Relaxed structures from a DFT study of Al at the coincidence interface of Ru(0001) with β-Si3N4(0001)

They can include metastable forms and reference structures, such as a clean host or a free molecule. Learned potentials proposed many of the starting structures, and made any amorphous part.

A periodic cell (AlRu95), relaxed in r2SCAN:
96
Lattice="10.8164 0 0 -5.4082 9.3673 0 0 0 12.787" pbc="T T T"
Al -0.001 1.56 1.064
Ru 2.722 1.57 1.065
Ru 5.406 1.558 1.064
Ru 8.09 1.57 1.064
Ru -1.371 3.914 1.064
Ru 1.368 3.914 1.065
Ru 4.051 3.9 1.064
Ru 6.762 3.9 1.064
Ru -2.703 6.246 1.064
Ru -0.001 6.239 1.064
Ru 2.699 6.246 1.064
Ru 5.407 6.249 1.064
Ru -4.057 8.566 1.065
Ru -1.357 8.588 1.064
Ru 1.354 8.588 1.064
Ru 4.053 8.565 1.064
Ru 1.353 0.779 3.223
Ru 4.055 0.781 3.198
Ru 6.758 0.781 3.198
Ru 9.459 0.78 3.222
Ru -0.002 3.125 3.222
Ru 2.7 3.122 3.193
Ru 5.406 3.122 3.197
Ru 8.111 3.121 3.193
Ru -1.356 5.465 3.198
Ru 1.351 5.464 3.198
Ru 4.054 5.465 3.197
Ru 6.758 5.465 3.197
Ru -2.706 7.805 3.198
Ru -0.003 7.806 3.195
Ru 2.703 7.805 3.198
Ru 5.406 7.807 3.194
Ru -0.002 1.561 5.317
Ru 2.706 1.562 5.331
Ru 5.406 1.562 5.329
Ru 8.106 1.562 5.332
Ru -1.358 3.905 5.33
Ru 1.353 3.905 5.331
Ru 4.051 3.901 5.325
Ru 6.761 3.901 5.325
Ru -2.707 6.244 5.329
Ru -0.002 6.244 5.325
Ru 2.702 6.244 5.328
Ru 5.406 6.247 5.325
Ru -4.057 8.581 5.332
Ru -1.354 8.586 5.325
Ru 1.349 8.586 5.325
Ru 4.053 8.581 5.331
Ru 1.347 0.782 7.458
Ru 4.056 0.78 7.458
Ru 6.756 0.78 7.458
Ru 9.464 0.781 7.457
Ru -0.002 3.12 7.458
Ru 2.7 3.122 7.458
Ru 5.406 3.123 7.458
Ru 8.111 3.122 7.457
Ru -1.356 5.465 7.458
Ru 1.351 5.466 7.458
Ru 4.054 5.464 7.458
Ru 6.758 5.464 7.457
Ru -2.705 7.804 7.458
Ru -0.003 7.806 7.458
Ru 2.701 7.805 7.458
Ru 5.405 7.807 7.458
Ru -0.002 1.561 9.598
Ru 2.707 1.562 9.583
Ru 5.406 1.562 9.587
Ru 8.106 1.562 9.584
Ru -1.358 3.905 9.584
Ru 1.354 3.905 9.585
Ru 4.052 3.9 9.59
Ru 6.761 3.901 9.591
Ru -2.707 6.244 9.587
Ru -0.002 6.244 9.591
Ru 2.703 6.244 9.587
Ru 5.407 6.247 9.59
Ru -4.057 8.581 9.584
Ru -1.353 8.586 9.591
Ru 1.35 8.586 9.591
Ru 4.053 8.581 9.585
Ru 1.354 0.779 11.692
Ru 4.055 0.782 11.717
Ru 6.757 0.781 11.717
Ru 9.46 0.779 11.693
Ru -0.002 3.125 11.693
Ru 2.7 3.121 11.721
Ru 5.406 3.122 11.718
Ru 8.112 3.122 11.722
Ru -1.355 5.464 11.717
Ru 1.352 5.464 11.717
Ru 4.054 5.465 11.717
Ru 6.758 5.465 11.718
Ru -2.706 7.805 11.717
Ru -0.002 7.806 11.72
Ru 2.703 7.805 11.717
Ru 5.406 7.807 11.721

A periodic cell (AlRu96), relaxed in r2SCAN:
97
Lattice="10.8164 0 0 -5.4082 9.3673 0 0 0 12.787" pbc="T T T"
Ru -0.012 1.565 1.071
Ru 2.683 1.565 1.072
Ru 5.378 1.565 1.071
Ru 8.091 1.562 1.089
Ru -1.362 3.91 1.079
Ru 1.335 3.9 1.073
Ru 4.031 3.9 1.071
Ru 6.727 3.911 1.08
Ru -2.727 6.243 1.084
Ru -0.024 6.23 1.08
Ru 2.683 6.232 1.07
Ru 5.389 6.229 1.08
Ru -4.064 8.591 1.08
Ru -1.387 8.59 1.081
Ru 1.328 8.584 1.088
Ru 4.037 8.584 1.089
Ru 1.344 0.775 3.194
Ru 4.021 0.775 3.196
Ru 6.736 0.781 3.187
Ru 9.445 0.781 3.188
Ru -0.02 3.135 3.196
Ru 2.683 3.122 3.192
Ru 5.384 3.136 3.195
Ru 8.09 3.133 3.205
Ru -1.378 5.465 3.203
Ru 1.319 5.455 3.196
Ru 4.046 5.454 3.195
Ru 6.743 5.465 3.204
Ru -2.727 7.8 3.204
Ru -0.031 7.8 3.204
Ru 2.682 7.803 3.187
Ru 5.396 7.8 3.205
Ru 0.028 1.587 5.238
Ru 5.338 1.59 5.237
Ru 2.683 6.187 5.238
Ru 2.682 1.562 5.321
Ru 8.09 1.586 5.289
Ru -1.374 3.907 5.33
Ru 1.333 3.9 5.321
Ru 4.033 3.901 5.32
Ru 6.738 3.907 5.331
Ru -0.027 6.24 5.329
Ru 5.392 6.241 5.329
Ru -4.073 8.583 5.329
Ru -1.378 8.583 5.33
Ru 1.307 8.572 5.288
Ru 4.058 8.572 5.288
Ru -2.725 6.243 5.35
Ru 6.543 0.89 7.257
Ru 9.637 0.893 7.258
Ru 2.68 7.581 7.256
Ru 1.343 0.791 7.463
Ru 4.02 0.791 7.464
Ru -0.006 3.127 7.464
Ru 2.682 3.122 7.467
Ru 5.37 3.128 7.464
Ru 8.09 3.115 7.465
Ru 1.333 5.446 7.463
Ru 4.03 5.447 7.463
Ru -1.372 5.462 7.465
Ru 6.736 5.462 7.465
Ru -2.726 7.807 7.465
Ru -0.017 7.808 7.465
Ru 5.381 7.808 7.466
Al 2.681 9.364 8.532
Ru -0.026 1.558 9.598
Ru 2.683 1.558 9.598
Ru 5.392 1.557 9.597
Ru -1.376 3.919 9.599
Ru 1.329 3.904 9.598
Ru 4.037 3.903 9.597
Ru 6.742 3.918 9.599
Ru -2.725 6.243 9.596
Ru -0.038 6.237 9.599
Ru 2.682 6.25 9.597
Ru 5.403 6.238 9.599
Ru -4.064 8.574 9.599
Ru -1.388 8.574 9.598
Ru 8.093 1.784 9.805
Ru 1.133 8.472 9.805
Ru 4.231 8.476 9.806
Ru 1.335 0.783 11.733
Ru 4.029 0.783 11.733
Ru -0.017 3.125 11.733
Ru 2.682 3.122 11.712
Ru 5.381 3.124 11.733
Ru -1.377 5.465 11.742
Ru 1.33 5.458 11.733
Ru 4.035 5.458 11.732
Ru 6.74 5.464 11.742
Ru -2.725 7.803 11.742
Ru 6.716 0.794 11.774
Ru 9.466 0.794 11.775
Ru 8.089 3.177 11.825
Ru -0.072 7.777 11.825
Ru 2.682 7.778 11.774
Ru 5.436 7.775 11.825

A periodic cell (AlN96Ru149Si72), relaxed in r2SCAN with the first 67 atoms held:
318
Lattice="13.5215 0 0 -6.7608 11.71 0 0 0 24.551" pbc="T T T"
Ru 2.24 0.791 0.638
Ru 4.955 5.45 0.638
Ru -3.128 5.488 0.618
Ru -0.438 5.472 0.638
Ru 6.314 7.772 0.618
Ru -3.189 10.163 0.618
Ru 4.944 0.763 0.735
Ru -0.457 0.888 0.662
Ru -1.814 3.144 0.735
Ru 6.22 3.066 0.662
Ru 9.002 3.11 0.68
Ru 7.588 5.405 0.707
Ru -1.715 7.775 0.707
Ru 0.995 7.759 0.662
Ru 3.627 7.806 0.735
Ru -0.434 10.147 0.68
Ru -5.877 10.243 0.707
Ru 4.95 10.166 0.68
Ru 7.614 0.785 0.839
Ru 10.392 0.82 0.839
Ru 3.578 3.05 0.823
Ru 0.849 3.183 0.823
Ru 2.329 5.48 0.823
Ru -4.508 7.808 0.788
Ru 2.273 10.108 0.839
N 11.282 1.07 21.818
N 2.063 1.39 21.819
N 6.953 1.432 21.818
N 4.525 4.998 21.819
N 0.169 5.326 21.819
N 8.827 5.316 21.804
N -2.257 8.893 21.804
N 2.044 9.211 21.818
N 6.948 9.215 21.804
Si 9.543 3.704 21.879
Si -1.563 5.524 21.944
Si 5.563 6.399 21.944
Si 5.194 9.401 21.879
Si -1.219 10.318 21.879
Si -4.003 11.5 21.944
N 4.497 0.027 22.009
Si 5.221 1.648 21.953
Si -1.186 2.462 21.953
N -2.228 3.9 22.009
Si 2.723 7.603 21.953
N 4.488 7.787 22.009
N 9.013 0.001 23.216
Si 10.805 0.17 23.215
Si 7.971 1.469 23.215
N 8.974 2.833 23.203
N 2.252 3.904 23.213
Si 8.375 6.158 23.232
N -4.508 7.808 23.184
Si -2.761 8.08 23.232
Si 7.904 9.185 23.232
Si 1.502 10.075 23.215
N -0.181 10.261 23.203
N 4.724 10.329 23.203
Si 1.597 2.174 23.281
Si 4.079 4.202 23.281
Si 1.082 5.337 23.281
N -0.166 2.264 23.372
N 4.882 2.631 23.372
N -2.109 6.414 23.38
N 6.606 6.427 23.38
N 2.041 6.818 23.372
N -4.501 10.583 23.38
Ru 10.341 3.918 2.735
Ru 4.986 8.602 2.736
Ru -1.803 10.9 2.738
Ru 0.915 1.542 2.778
Ru 3.597 1.509 2.806
Ru 6.29 1.57 2.788
Ru 11.736 1.579 2.789
Ru -0.493 3.939 2.806
Ru 2.253 3.905 2.819
Ru 4.968 3.926 2.778
Ru 7.652 3.889 2.76
Ru -1.826 6.238 2.841
Ru 0.878 6.246 2.78
Ru 9.012 6.203 2.768
Ru 3.656 6.266 2.808
Ru 6.314 6.272 2.838
Ru -3.114 8.609 2.755
Ru -0.434 8.586 2.764
Ru 2.258 8.568 2.787
Ru 7.625 8.614 2.755
Ru -4.487 10.917 2.842
Ru 6.301 10.947 2.763
Ru 8.994 1.584 2.865
Ru 0.895 10.902 2.863
Ru 3.633 10.94 2.863
Ru -0.452 0.783 4.923
Ru 2.25 0.778 4.908
Ru 4.961 0.772 4.935
Ru 7.645 0.779 4.935
Ru 10.369 0.795 4.933
Ru 0.887 3.117 4.925
Ru 3.616 3.116 4.926
Ru 6.308 3.118 4.923
Ru 9.014 3.142 4.934
Ru 11.71 3.12 4.934
Ru -0.454 5.469 4.908
Ru 2.252 5.478 4.925
Ru 4.959 5.463 4.908
Ru 7.663 5.457 4.901
Ru 10.355 5.454 4.918
Ru -4.508 7.809 4.903
Ru -1.803 7.816 4.919
Ru 0.9 7.806 4.929
Ru 3.609 7.816 4.934
Ru 6.303 7.821 4.93
Ru -3.143 10.148 4.918
Ru -0.472 10.139 4.926
Ru 2.26 10.136 4.934
Ru 4.974 10.134 4.923
Ru 7.649 10.151 4.903
Ru 2.255 3.908 7.045
Ru 9.019 6.258 7.043
Ru -3.166 8.59 7.044
Ru 7.672 8.581 7.048
Ru 0.902 1.567 7.09
Ru 3.611 1.583 7.091
Ru 6.315 1.586 7.091
Ru 9.021 1.565 7.094
Ru 11.737 1.55 7.089
Ru -0.434 3.888 7.101
Ru 4.956 3.899 7.09
Ru 7.672 3.903 7.052
Ru 10.376 3.885 7.057
Ru 0.906 6.247 7.09
Ru 3.585 6.243 7.087
Ru 6.309 6.247 7.063
Ru -1.798 6.252 7.078
Ru -0.456 8.596 7.077
Ru 2.234 8.582 7.09
Ru 4.941 8.591 7.075
Ru -4.512 10.93 7.082
Ru -1.791 10.944 7.073
Ru 0.897 10.933 7.088
Ru 3.604 10.925 7.086
Ru 6.304 10.925 7.066
Ru 4.931 5.444 9.147
Ru 7.736 5.455 9.118
Ru 10.323 5.462 9.13
Ru 6.319 7.817 9.147
Ru -3.153 10.142 9.143
Ru 7.624 10.105 9.145
Ru -0.428 0.746 9.246
Ru 2.251 0.802 9.162
Ru 7.663 0.794 9.216
Ru 10.379 0.767 9.209
Ru 4.97 0.855 9.213
Ru -1.739 3.081 9.2
Ru 9.018 3.125 9.213
Ru 6.335 3.169 9.246
Ru -0.428 5.452 9.157
Ru 0.857 7.805 9.248
Ru 3.541 7.777 9.211
Ru 9.012 7.782 9.196
Ru -1.838 7.862 9.165
Ru 2.239 10.146 9.218
Ru -0.445 10.153 9.216
Ru 4.945 10.153 9.209
Ru 0.906 3.09 9.264
Ru 3.636 3.139 9.262
Ru 2.222 5.488 9.266
Ru -1.87 6.261 11.111
Ru 6.369 6.252 11.086
Ru -4.517 10.871 11.111
Ru 10.503 3.877 11.216
Ru 4.902 8.474 11.22
Ru -1.877 11.039 11.22
Ru 11.722 1.434 11.277
Ru 9.049 1.52 11.257
Ru 6.446 1.661 11.287
Ru 2.261 3.907 11.259
Ru 7.735 3.991 11.326
Ru -0.557 8.544 11.335
Ru 7.595 8.604 11.308
Ru -3.12 8.658 11.32
Ru 2.125 8.656 11.287
Ru 3.55 10.934 11.267
Ru 6.389 10.852 11.323
Ru 0.938 10.983 11.271
Ru 0.975 1.506 11.357
Ru 3.564 1.655 11.377
Ru -0.344 3.891 11.385
Ru 4.974 3.987 11.355
Ru 0.798 6.223 11.352
Ru 3.566 6.163 11.377
Al 9.048 6.318 11.663
N 2.104 1.389 13.221
N 4.529 5.029 13.221
N 0.154 5.29 13.22
N -2.149 8.771 13.23
N 7.016 9.37 13.229
N 11.311 1.212 13.32
N 6.826 1.391 13.323
Si 5.117 1.552 13.326
Si -1.207 2.604 13.331
Si 9.382 3.738 13.32
N 8.723 5.327 13.288
Si -1.581 5.586 13.281
Si 5.659 6.38 13.275
Si 2.88 7.554 13.326
N 2.169 9.118 13.323
Si 5.307 9.531 13.311
Si -1.147 10.166 13.308
Si -4.043 11.45 13.281
N 11.151 3.969 13.36
N 4.651 7.876 13.356
N -2.247 11.567 13.356
N 2.261 3.906 14.514
N 9.019 0.003 14.552
Si 10.771 0.256 14.624
Si 7.924 1.396 14.629
Si 1.575 2.296 14.618
Si 3.998 4.118 14.616
Si 1.208 5.303 14.614
N -4.5 7.81 14.595
Si -2.743 7.974 14.646
Si 8.001 9.249 14.645
Si 1.605 10.068 14.626
N -0.17 2.516 14.725
N 4.674 2.493 14.722
N 8.935 2.841 14.715
Si 8.287 6.208 14.695
N -2.037 6.392 14.746
N 2.276 6.702 14.719
N -0.151 10.227 14.706
N 4.75 10.365 14.706
N -4.506 10.652 14.746
N 6.564 6.381 14.755
N 4.523 0.004 16.111
N 11.272 1.057 16.113
N 2.028 1.434 16.097
N 6.977 1.427 16.115
Si 5.227 1.626 16.141
Si -1.201 2.473 16.143
Si 9.505 3.71 16.129
N 11.269 3.895 16.114
N 4.514 4.941 16.097
N 0.234 5.341 16.095
N 8.79 5.328 16.126
Si -1.528 5.51 16.144
Si 5.538 6.383 16.147
Si 2.747 7.616 16.14
N 4.503 7.817 16.111
N -2.239 8.848 16.095
N 2.044 9.231 16.114
N 6.988 9.25 16.093
Si 5.228 9.438 16.117
Si -1.196 10.277 16.117
Si -3.997 11.534 16.144
N 9.017 0.001 17.53
Si 10.774 0.196 17.538
Si 7.97 1.425 17.541
Si 1.542 2.289 17.538
N 2.256 3.905 17.521
Si 4.013 4.094 17.538
Si 1.215 5.332 17.537
N -4.505 7.809 17.526
Si -2.746 7.995 17.531
Si 7.976 9.24 17.532
Si 1.546 10.092 17.538
N -0.217 2.46 17.582
N 4.744 2.486 17.58
N 9.001 2.864 17.561
Si 8.297 6.194 17.551
N -2.011 6.383 17.578
N 6.534 6.365 17.584
N 2.242 6.769 17.579
N -0.216 10.264 17.555
N 4.747 10.294 17.554
N -4.515 10.681 17.578
N 4.506 0.004 19.029
N 11.289 1.036 18.981
N 2.019 1.424 18.983
N 6.982 1.451 18.982
Si 5.222 1.621 19.026
Si -1.206 2.477 19.026
Si 9.515 3.715 18.995
N -2.249 3.906 19.03
N 4.52 4.941 18.983
N 0.225 5.349 18.981
N 8.777 5.325 18.98
Si -1.535 5.521 19.023
Si 5.547 6.381 19.025
Si 2.748 7.616 19.026
N 4.506 7.806 19.03
N -2.237 8.843 18.969
N 2.014 9.225 18.981
N 6.985 9.257 18.968
Si 5.221 9.423 18.989
Si -1.211 10.287 18.989
Si -4.01 11.525 19.023
N 9.014 0.001 20.439
Si 10.777 0.182 20.407
Si 7.976 1.436 20.409
Si 1.539 2.287 20.418
N 9.019 2.865 20.422
N 2.253 3.905 20.442
Si 4.011 4.095 20.418
Si 1.209 5.332 20.418
Si 8.296 6.197 20.404
N -4.508 7.809 20.42
Si -2.752 7.993 20.398
Si 7.976 9.236 20.398
Si 1.528 10.094 20.408
N -0.23 10.282 20.42
N 4.733 10.275 20.419
N -0.216 2.463 20.471
N 4.737 2.487 20.47
N -2.029 6.383 20.466
N 6.539 6.376 20.469
N 2.24 6.764 20.47
N -4.512 10.667 20.466

A periodic cell (AlN96Ru149Si72), relaxed in r2SCAN with the first 67 atoms held:
318
Lattice="13.5215 0 0 -6.7608 11.71 0 0 0 24.551" pbc="T T T"
Ru 2.24 0.791 0.638
Ru 4.955 5.45 0.638
Ru -3.128 5.488 0.618
Ru -0.438 5.472 0.638
Ru 6.314 7.772 0.618
Ru -3.189 10.163 0.618
Ru 4.944 0.763 0.735
Ru -0.457 0.888 0.662
Ru -1.814 3.144 0.735
Ru 6.22 3.066 0.662
Ru 9.002 3.11 0.68
Ru 7.588 5.405 0.707
Ru -1.715 7.775 0.707
Ru 0.995 7.759 0.662
Ru 3.627 7.806 0.735
Ru -0.434 10.147 0.68
Ru -5.877 10.243 0.707
Ru 4.95 10.166 0.68
Ru 7.614 0.785 0.839
Ru 10.392 0.82 0.839
Ru 3.578 3.05 0.823
Ru 0.849 3.183 0.823
Ru 2.329 5.48 0.823
Ru -4.508 7.808 0.788
Ru 2.273 10.108 0.839
N 11.282 1.07 21.818
N 2.063 1.39 21.819
N 6.953 1.432 21.818
N 4.525 4.998 21.819
N 0.169 5.326 21.819
N 8.827 5.316 21.804
N -2.257 8.893 21.804
N 2.044 9.211 21.818
N 6.948 9.215 21.804
Si 9.543 3.704 21.879
Si -1.563 5.524 21.944
Si 5.563 6.399 21.944
Si 5.194 9.401 21.879
Si -1.219 10.318 21.879
Si -4.003 11.5 21.944
N 4.497 0.027 22.009
Si 5.221 1.648 21.953
Si -1.186 2.462 21.953
N -2.228 3.9 22.009
Si 2.723 7.603 21.953
N 4.488 7.787 22.009
N 9.013 0.001 23.216
Si 10.805 0.17 23.215
Si 7.971 1.469 23.215
N 8.974 2.833 23.203
N 2.252 3.904 23.213
Si 8.375 6.158 23.232
N -4.508 7.808 23.184
Si -2.761 8.08 23.232
Si 7.904 9.185 23.232
Si 1.502 10.075 23.215
N -0.181 10.261 23.203
N 4.724 10.329 23.203
Si 1.597 2.174 23.281
Si 4.079 4.202 23.281
Si 1.082 5.337 23.281
N -0.166 2.264 23.372
N 4.882 2.631 23.372
N -2.109 6.414 23.38
N 6.606 6.427 23.38
N 2.041 6.818 23.372
N -4.501 10.583 23.38
Ru 10.341 3.922 2.738
Ru 4.985 8.603 2.737
Ru -1.804 10.901 2.738
Ru 0.917 1.54 2.775
Ru 3.595 1.506 2.804
Ru 6.291 1.57 2.787
Ru 11.735 1.579 2.788
Ru -0.494 3.944 2.804
Ru 2.253 3.905 2.826
Ru 4.97 3.929 2.776
Ru 7.65 3.891 2.764
Ru -1.824 6.234 2.847
Ru 0.876 6.246 2.776
Ru 9.012 6.204 2.758
Ru 3.662 6.265 2.805
Ru 6.311 6.271 2.846
Ru -3.116 8.608 2.758
Ru -0.43 8.588 2.764
Ru 2.259 8.568 2.786
Ru 7.626 8.614 2.757
Ru -4.486 10.92 2.846
Ru 6.301 10.948 2.764
Ru 8.995 1.583 2.864
Ru 0.896 10.903 2.864
Ru 3.634 10.941 2.863
Ru 2.249 0.779 4.923
Ru 4.963 0.77 4.934
Ru 7.647 0.78 4.934
Ru 10.37 0.795 4.934
Ru 13.065 0.782 4.925
Ru 0.887 3.117 4.923
Ru 3.617 3.118 4.924
Ru 6.313 3.12 4.925
Ru 9.016 3.144 4.923
Ru 11.705 3.123 4.935
Ru -0.452 5.471 4.923
Ru 2.253 5.479 4.924
Ru 4.963 5.463 4.925
Ru 7.666 5.458 4.907
Ru 10.356 5.454 4.923
Ru -4.508 7.808 4.906
Ru -1.8 7.817 4.905
Ru 0.901 7.812 4.924
Ru 3.611 7.82 4.934
Ru 6.304 7.821 4.922
Ru -3.143 10.147 4.921
Ru -0.47 10.142 4.923
Ru 2.262 10.138 4.934
Ru 4.973 10.136 4.923
Ru 7.651 10.15 4.907
Ru 9.021 6.266 7.048
Ru -3.17 8.586 7.048
Ru 7.677 8.578 7.048
Ru 0.902 1.556 7.071
Ru 3.611 1.571 7.081
Ru 6.316 1.585 7.098
Ru 9.022 1.566 7.093
Ru 11.739 1.551 7.098
Ru -0.446 3.9 7.081
Ru 2.256 3.906 7.071
Ru 4.966 3.908 7.07
Ru 7.674 3.901 7.069
Ru 10.376 3.889 7.073
Ru 3.6 6.249 7.08
Ru 6.317 6.243 7.088
Ru -1.797 6.254 7.086
Ru 0.897 6.253 7.071
Ru -0.45 8.601 7.068
Ru 2.235 8.582 7.097
Ru 4.944 8.592 7.073
Ru -4.511 10.932 7.087
Ru -1.792 10.946 7.073
Ru 0.898 10.935 7.09
Ru 3.607 10.928 7.092
Ru 6.303 10.927 7.066
Ru -0.426 0.748 9.247
Ru 2.25 0.814 9.171
Ru 7.665 0.796 9.222
Ru 10.377 0.774 9.222
Ru 4.966 0.856 9.214
Ru -1.744 3.082 9.215
Ru 0.912 3.1 9.2
Ru 3.625 3.146 9.199
Ru 9.021 3.118 9.217
Ru 6.328 3.163 9.244
Ru 4.935 5.448 9.171
Ru -0.423 5.455 9.173
Ru 2.227 5.473 9.197
Ru 7.727 5.457 9.157
Ru 10.35 5.47 9.15
Ru -4.507 7.809 9.236
Ru 0.862 7.807 9.243
Ru 3.539 7.78 9.213
Ru 6.323 7.821 9.15
Ru -1.826 7.868 9.155
Ru -3.148 10.134 9.15
Ru 2.241 10.146 9.221
Ru 4.951 10.15 9.216
Ru 7.622 10.1 9.156
Ru -0.449 10.159 9.215
Ru -1.843 6.28 11.114
Ru 6.362 6.269 11.114
Ru -4.513 10.882 11.112
Ru 10.519 3.918 11.227
Ru 4.894 8.454 11.228
Ru -1.885 11.054 11.228
Ru 11.732 1.421 11.29
Ru 9.036 1.508 11.274
Ru 6.426 1.647 11.291
Al 2.257 3.906 11.336
Ru 7.665 4.009 11.334
Ru 9.04 6.188 11.308
Ru -0.539 8.544 11.327
Ru -3.112 8.64 11.311
Ru 2.129 8.649 11.291
Ru 7.599 8.599 11.31
Ru 3.549 10.943 11.271
Ru 6.402 10.878 11.33
Ru 0.938 10.976 11.271
Ru 0.966 1.507 11.357
Ru 3.56 1.663 11.373
Ru -0.333 3.905 11.377
Ru 4.978 3.986 11.357
Ru 0.823 6.227 11.355
Ru 3.539 6.158 11.371
N 2.101 1.381 13.235
N 4.518 5.033 13.235
N 0.144 5.298 13.234
N 8.662 5.287 13.224
N -2.155 8.764 13.227
N 7.007 9.372 13.226
N 11.311 1.214 13.321
N 6.816 1.386 13.32
Si 5.104 1.552 13.33
Si -1.208 2.612 13.328
Si 9.372 3.724 13.305
Si -1.584 5.587 13.288
Si 5.629 6.385 13.287
Si 2.865 7.549 13.33
N 2.157 9.117 13.321
Si 5.299 9.538 13.306
Si -1.153 10.158 13.307
Si -4.046 11.45 13.288
N 11.136 3.976 13.359
N 4.634 7.884 13.359
N -2.25 11.562 13.36
N 2.254 3.905 14.525
N 9.014 0.001 14.55
Si 10.766 0.257 14.626
Si 7.916 1.391 14.627
Si 1.569 2.294 14.624
Si 3.991 4.117 14.624
Si 1.201 5.302 14.624
Si 8.278 6.207 14.64
N 9.012 7.807 14.578
Si -2.756 7.971 14.642
Si 7.995 9.244 14.641
Si 1.599 10.066 14.626
N -0.177 2.519 14.727
N 4.669 2.492 14.728
N 8.932 2.831 14.705
N -2.051 6.39 14.749
N 6.557 6.388 14.748
N 2.267 6.702 14.728
N -0.157 10.224 14.704
N 4.745 10.367 14.704
N -4.509 10.644 14.748
N 4.518 0.002 16.113
N 11.267 1.058 16.114
N 2.022 1.43 16.102
N 6.972 1.424 16.114
Si 5.221 1.623 16.145
Si -1.207 2.474 16.144
Si 9.497 3.711 16.116
N 11.263 3.894 16.112
N 4.511 4.941 16.102
N 0.226 5.341 16.101
N 8.781 5.329 16.091
Si -1.536 5.509 16.146
Si 5.537 6.383 16.146
Si 2.744 7.616 16.144
N 4.5 7.817 16.112
N -2.245 8.845 16.092
N 2.041 9.232 16.114
N 6.983 9.249 16.091
Si 5.224 9.438 16.116
Si -1.202 10.274 16.116
Si -4.003 11.531 16.146
N 9.014 0.001 17.53
Si 10.771 0.195 17.538
Si 7.967 1.426 17.538
Si 1.538 2.288 17.541
N 2.253 3.904 17.524
Si 4.01 4.093 17.541
Si 1.21 5.332 17.541
Si 8.296 6.192 17.529
N -4.508 7.808 17.519
Si -2.75 7.994 17.529
Si 7.973 9.237 17.529
Si 1.542 10.092 17.538
N -0.221 2.46 17.583
N 4.741 2.485 17.583
N 8.995 2.867 17.553
N -2.017 6.382 17.58
N 6.533 6.363 17.579
N 2.238 6.769 17.583
N -0.22 10.262 17.553
N 4.744 10.294 17.553
N -4.519 10.678 17.58
N 4.504 0.003 19.03
N 11.286 1.036 18.981
N 2.016 1.423 18.985
N 6.981 1.452 18.981
Si 5.22 1.621 19.027
Si -1.209 2.477 19.027
Si 9.512 3.715 18.989
N -2.252 3.905 19.029
N 4.52 4.941 18.985
N 0.222 5.35 18.985
N 8.775 5.326 18.967
Si -1.538 5.521 19.023
Si 5.548 6.38 19.023
Si 2.747 7.616 19.027
N 4.505 7.805 19.029
N -2.24 8.843 18.968
N 2.013 9.225 18.981
N 6.983 9.255 18.967
Si 5.22 9.422 18.988
Si -1.213 10.286 18.989
Si -4.012 11.523 19.023
N 9.013 0.001 20.44
Si 10.776 0.181 20.408
Si 7.976 1.438 20.408
Si 1.538 2.287 20.419
N 9.018 2.867 20.419
N 2.252 3.905 20.443
Si 4.011 4.095 20.419
Si 1.209 5.332 20.419
Si 8.296 6.195 20.397
N -4.508 7.808 20.417
Si -2.753 7.993 20.397
Si 7.975 9.235 20.397
Si 1.528 10.094 20.408
N -0.231 10.281 20.42
N 4.732 10.274 20.419
N -0.217 2.463 20.471
N 4.736 2.486 20.471
N -2.03 6.382 20.467
N 6.54 6.375 20.467
N 2.239 6.764 20.471
N -4.513 10.666 20.467
